Relaxed surfaces of Mn3N4 (Pnma)

Miller indices refer to the conventional cell with roughly a = 9.8 Å, b = 5.7 Å, c = 4.7 Å. A slab's termination, or an adsorbate's site, needn't be the most stable one. Unless it was free, the lattice is the bulk crystal's, which may come from another functional.

A (121) slab (60 Mn and 80 N atoms, net moment 0.3 μB), relaxed in r2SCAN:
140
Lattice="11.1118 0 0 4.0934 10.1358 0 0 0 26.538" pbc="T T F"
N 4.524 3.738 7.262
N 11.139 1.406 7.536
N 7.807 0.22 7.689
N 5.05 0.988 7.809
Mn 11.893 6.016 8.125
N 7.201 8.021 8.093
N 12.585 7.65 8.24
Mn 8.34 9.501 8.249
Mn 4.36 2.538 8.349
Mn 5.915 4.561 8.297
Mn 9.382 0.773 8.354
N 9.751 8.461 8.407
N 4.133 8.619 8.44
Mn 6.753 1.534 8.54
Mn 3.138 6.918 8.64
N 7.758 5.052 8.73
Mn 8.72 6.922 8.653
Mn 0.929 1.855 8.762
N 2.24 5.234 8.765
Mn 5.613 7.759 8.798
N 4.955 6.113 8.872
N 10.261 5.815 8.964
N 8.545 2.221 9.142
Mn 11.589 9.032 9.083
N 2.714 2.37 9.176
Mn 9.485 4.006 9.158
N 5.713 3.035 9.451
N 11.308 3.317 9.575
N 13.273 9.879 9.882
N 6.712 0.448 9.999
N 7.744 9.823 10.001
N 0.809 0.703 10.208
Mn 1.983 4.062 10.25
N 3.166 7.306 10.448
Mn 3.938 9.078 10.358
Mn 7.775 5.377 10.513
N 8.442 7.059 10.514
N 5.664 8.017 10.609
Mn 2.648 1.208 10.847
N 11.186 7.976 10.8
Mn 5.113 0.26 10.873
Mn 8.238 1.166 10.875
Mn 10.22 6.245 10.909
Mn 4.714 6.281 10.879
Mn 11.29 2.215 11.055
N 3.762 4.508 11.056
N 9.206 4.552 11.159
N 12.008 5.426 11.303
Mn 12.66 7.093 11.282
Mn 5.442 3.418 11.443
N 6.239 5.22 11.392
Mn 7.41 8.51 11.478
N 4.406 1.722 11.635
N 9.722 1.858 11.839
N 1.74 2.679 11.799
N 7.234 2.62 11.887
N 9.147 9.286 12.281
N 14.752 9.271 12.34
N 6.637 10.09 12.316
N 7.868 0.05 12.511
Mn 8.922 3.41 12.716
Mn 10.906 8.453 12.728
Mn 3.693 4.817 12.828
N 4.379 6.483 12.817
N 10.138 6.672 12.776
N 7.129 7.396 13.149
N 12.657 7.406 13.051
Mn 5.095 9.809 13.239
Mn 4.093 0.591 13.269
Mn 9.649 0.591 13.269
Mn 7.185 1.508 13.299
Mn 6.14 5.659 13.269
Mn 11.696 5.659 13.269
N 5.151 3.921 13.389
N 10.735 3.911 13.487
N 7.902 4.834 13.721
Mn 8.587 6.5 13.71
Mn 1.375 2.864 13.81
N 2.142 4.645 13.762
Mn 3.358 7.907 13.822
N 11.431 1.131 14.027
N 5.643 1.227 14.222
N 8.64 2.046 14.198
N 3.133 2.031 14.257
N 10.54 8.638 14.739
N 5.046 8.697 14.651
N 13.67 9.459 14.699
N 7.874 9.596 14.903
Mn 4.87 2.807 15.06
N 6.041 6.097 15.146
Mn 6.838 7.899 15.095
N 11.384 5.891 15.235
Mn 10.732 4.224 15.256
N 3.074 6.765 15.379
N 8.518 6.809 15.482
Mn 12.101 9.103 15.483
Mn 2.06 5.072 15.629
Mn 11.061 0.015 15.663
Mn 3.074 0.921 15.665
N 12.206 3.341 15.738
Mn 7.566 5.036 15.659
Mn 9.632 10.109 15.691
N 6.616 3.3 15.929
N 3.838 4.258 16.024
Mn 4.505 5.941 16.025
N 9.114 4.011 16.089
Mn 8.342 2.239 16.18
N 7.378 0.478 16.33
Mn 10.297 7.255 16.288
N 1.475 0.733 16.539
N 4.536 1.494 16.537
N 10.119 1.438 16.656
N 12.084 8 16.963
N 6.567 8.282 17.087
Mn 13.907 7.311 17.38
N 9.566 8.947 17.362
N 3.735 9.096 17.395
Mn 11.803 2.285 17.454
N 13.131 5.502 17.574
Mn 6.667 3.558 17.74
N 7.325 5.204 17.666
N 10.04 6.083 17.772
N 4.522 6.265 17.808
Mn 11.351 9.462 17.776
Mn 3.56 4.395 17.885
Mn 9.142 4.399 17.898
Mn 5.527 9.783 17.998
N 8.147 2.698 18.098
N 2.529 2.856 18.131
Mn 9.917 0.408 18.184
Mn 6.366 6.756 18.241
Mn 7.92 8.779 18.189
Mn 3.94 1.816 18.289
N 10.807 3.667 18.298
N 5.079 3.296 18.445
Mn 11.499 5.301 18.413
N 3.136 0.193 18.729
N 11.492 0.962 18.849
N 12.253 9.911 19.002
N 7.756 7.579 19.276

A (211) slab (48 Mn and 64 N atoms, net moment 5.3 μB), relaxed in r2SCAN with the first 45 atoms held:
112
Lattice="7.4328 0 0 -1.3133 12.2584 0 0 0 26.9486" pbc="T T F"
Mn 3.252 10.805 11.16
N 1.708 0.59 11.402
Mn 1.944 8.53 11.418
Mn 5.661 8.734 11.569
N 3.409 4.494 11.77
N -1.006 10.593 11.811
N 0.773 3.21 11.902
N 3.759 9.288 11.972
Mn 6.583 3.932 12.16
Mn 1.53 5.038 12.206
Mn 0.873 11.167 12.206
Mn 3.909 6.143 12.252
N 6.733 0.788 12.44
N 2.287 6.865 12.51
N -0.35 5.581 12.642
N 2.753 11.741 12.601
Mn 4.832 1.341 12.843
Mn 1.115 1.545 12.994
N 1.352 9.485 13.01
N 5.424 3.141 13.299
Mn 5.927 11.529 13.251
N 3.017 2.09 13.408
N 6.004 8.167 13.478
Mn 3.716 3.946 13.673
Mn 3.06 10.075 13.673
N 4.416 5.802 13.938
N 0.116 11.983 13.868
N 2.009 4.751 14.048
Mn 0.193 8.622 14.096
N 4.767 10.665 14.337
Mn 6.317 6.347 14.353
Mn 2.601 6.551 14.504
N 0.35 2.311 14.705
N 3.367 8.41 14.746
N 5.146 1.027 14.837
N 0.7 7.105 14.907
Mn 3.524 1.749 15.095
Mn 5.903 2.855 15.141
Mn 5.246 8.984 15.141
Mn 0.849 3.96 15.187
N 6.66 4.682 15.445
N 2.36 10.863 15.375
N -0.307 9.557 15.536
N 4.023 3.398 15.577
Mn 0.459 11.417 15.778
N 1.634 1.696 7.074
N 4.738 12.226 7.61
N 4.44 2.444 7.803
Mn 0.205 0.856 7.939
Mn 2.939 1.891 8.082
N 0.481 9.179 8.217
Mn 5.246 10.781 8.681
N 6.367 6.693 8.842
Mn 1.081 10.795 8.842
N 3.34 0.312 8.936
N 3.823 5.441 9.048
N -0.606 11.654 8.984
Mn 5.236 0.994 9.07
Mn 2.225 6.146 9.172
Mn -0.551 8.302 9.202
Mn 4.528 7.208 9.418
N 7.063 1.689 9.476
N 2.356 2.896 9.533
N 5.248 9.037 9.538
N 2.741 7.699 9.816
Mn 0.468 3.447 9.93
Mn 4.193 3.802 10.031
N 4.441 11.688 10.062
N 1.08 5.306 10.308
Mn 2.942 1.403 10.373
N 6.086 4.262 10.442
N 1.634 10.285 10.594
Mn 0.008 0.091 10.736
Mn -0.62 6.139 10.682
N 4.559 1.89 10.841
N 0.024 8.018 10.924
N 5.103 6.938 11.144
Mn 4.228 11.65 15.902
N 5.658 7.264 15.99
N 2.365 0.958 16.223
Mn 2.923 9.373 16.207
N 6.101 12.178 16.427
N 2.953 6.024 16.496
Mn 0.635 1.804 16.644
Mn -0.063 7.872 16.598
N 4.566 9.885 16.697
N 1.363 3.659 16.89
N 6.341 2.578 17.081
Mn 3.305 4.144 17.185
Mn 4.548 6.452 17.203
N 1.646 8.471 17.2
Mn 6.927 4.451 17.392
N 4.778 0.173 17.546
N 5.09 4.931 17.782
N 0.334 6.239 17.78
N 0.777 11.149 17.827
Mn 2.935 0.746 18.06
Mn 2.201 6.948 18.082
N 3.572 2.576 18.15
Mn -0.797 11.923 18.15
Mn 5.149 1.838 18.353
N -0.706 8.709 18.383
N 1.06 1.232 18.519
N 4 7.549 18.452
Mn 4.822 9.29 18.618
Mn 1.207 9.429 18.719
N 2.95 10.004 19.071
Mn -0.207 7.189 19.213
N 5.377 11.142 19.152
Mn 3.664 11.571 19.183
N 1.397 7.752 19.656
N 4.242 0.726 19.77

A (201) slab (48 Mn and 64 N atoms, net moment 1.5 μB), relaxed in r2SCAN with the first 44 atoms held:
112
Lattice="5.7012 0 0 0 13.701 0 0 0 28.8128" pbc="T T F"
Mn 1.425 7.242 11.892
Mn 4.276 11.12 12.331
N 2.888 3.218 12.363
N 5.664 3.218 12.363
N 2.888 9.989 12.444
N 5.664 9.989 12.444
Mn 4.276 8.501 12.631
Mn 0 5.191 12.695
Mn 2.851 5.191 12.695
Mn 1.425 1.88 12.758
N 0.038 0.392 12.945
N 2.813 0.392 12.945
N 0.038 7.164 13.026
N 2.813 7.164 13.026
Mn 1.425 12.962 13.058
Mn 4.276 3.139 13.497
N 1.425 5.148 13.987
N 4.276 11.734 14.011
N 4.276 4.837 14.059
Mn 4.276 0.038 14.293
N 1.425 11.672 14.324
Mn 0 10.381 14.406
Mn 2.851 10.381 14.406
Mn 1.425 7.023 14.52
N 4.276 9.09 14.489
N 4.276 1.913 14.826
N 1.425 2.224 14.754
N 1.425 9.028 14.802
Mn 1.425 3.922 15.316
Mn 4.276 7.8 15.755
N 2.888 13.599 15.786
N 5.664 13.599 15.786
N 2.888 6.669 15.868
N 5.664 6.669 15.868
Mn 0 1.871 16.118
Mn 2.851 1.871 16.118
Mn 4.276 5.181 16.055
Mn 1.425 12.262 16.182
N 0.038 3.844 16.45
N 2.813 3.844 16.45
N 0.038 10.773 16.368
N 2.813 10.773 16.368
Mn 1.425 9.642 16.482
Mn 4.276 13.52 16.921
N 4.276 1.736 7.209
N 1.425 11.741 7.254
Mn 2.937 2.871 7.716
Mn 5.615 2.871 7.716
N 1.425 1.73 8.004
N 1.425 8.775 7.961
Mn 1.425 13.381 7.993
Mn 1.425 10.468 8.356
Mn 4.276 0.695 8.763
N 0.052 6.547 9.041
N 2.799 6.547 9.041
N 2.953 13.182 9.073
N 5.599 13.182 9.073
Mn 0.071 8.458 9.327
Mn 2.779 8.458 9.327
Mn 4.276 11.714 9.325
N 0.045 3.744 9.447
N 2.805 3.744 9.447
Mn 1.425 5.243 9.428
N 0.056 10.422 9.547
N 2.794 10.422 9.547
Mn 1.425 2.597 9.674
Mn 4.276 6.462 9.949
N 4.276 1.344 10.521
N 4.276 8.148 10.595
N 1.425 8.5 10.597
Mn 4.276 3.368 10.826
N 1.425 1.282 10.893
Mn 2.867 0.019 10.985
Mn 5.685 0.019 10.985
Mn 1.425 10.385 11.065
N 4.276 12.447 11.207
N 4.276 5.284 11.351
N 1.425 5.52 11.399
N 1.425 12.353 11.383
N 4.276 1.545 17.403
N 4.276 8.38 17.439
N 1.425 1.788 17.457
N 1.425 8.285 17.671
Mn 4.276 10.359 17.75
Mn 0.01 6.984 17.851
Mn 2.84 6.984 17.851
Mn 1.425 3.708 18.005
N 4.276 5.685 17.971
N 4.276 12.242 18.214
N 1.425 12.62 18.201
N 1.425 5.689 18.273
Mn 1.425 0.593 18.834
N 2.954 3.443 19.246
N 5.598 3.443 19.246
Mn 4.276 1.887 19.335
N 2.866 10.349 19.263
N 5.686 10.349 19.263
Mn 4.276 4.506 19.381
Mn 1.425 8.981 19.378
Mn 2.933 12.32 19.474
Mn 5.618 12.32 19.474
N 2.911 0.57 19.709
N 5.641 0.57 19.709
N 0.11 7.626 19.726
N 2.741 7.626 19.726
Mn 1.425 6.369 20.033
Mn 4.276 10.32 20.432
N 4.276 5.58 20.774
Mn 4.276 7.358 20.828
N 4.276 12.044 20.809
N 1.425 5.646 21.379
N 4.276 9.203 21.573
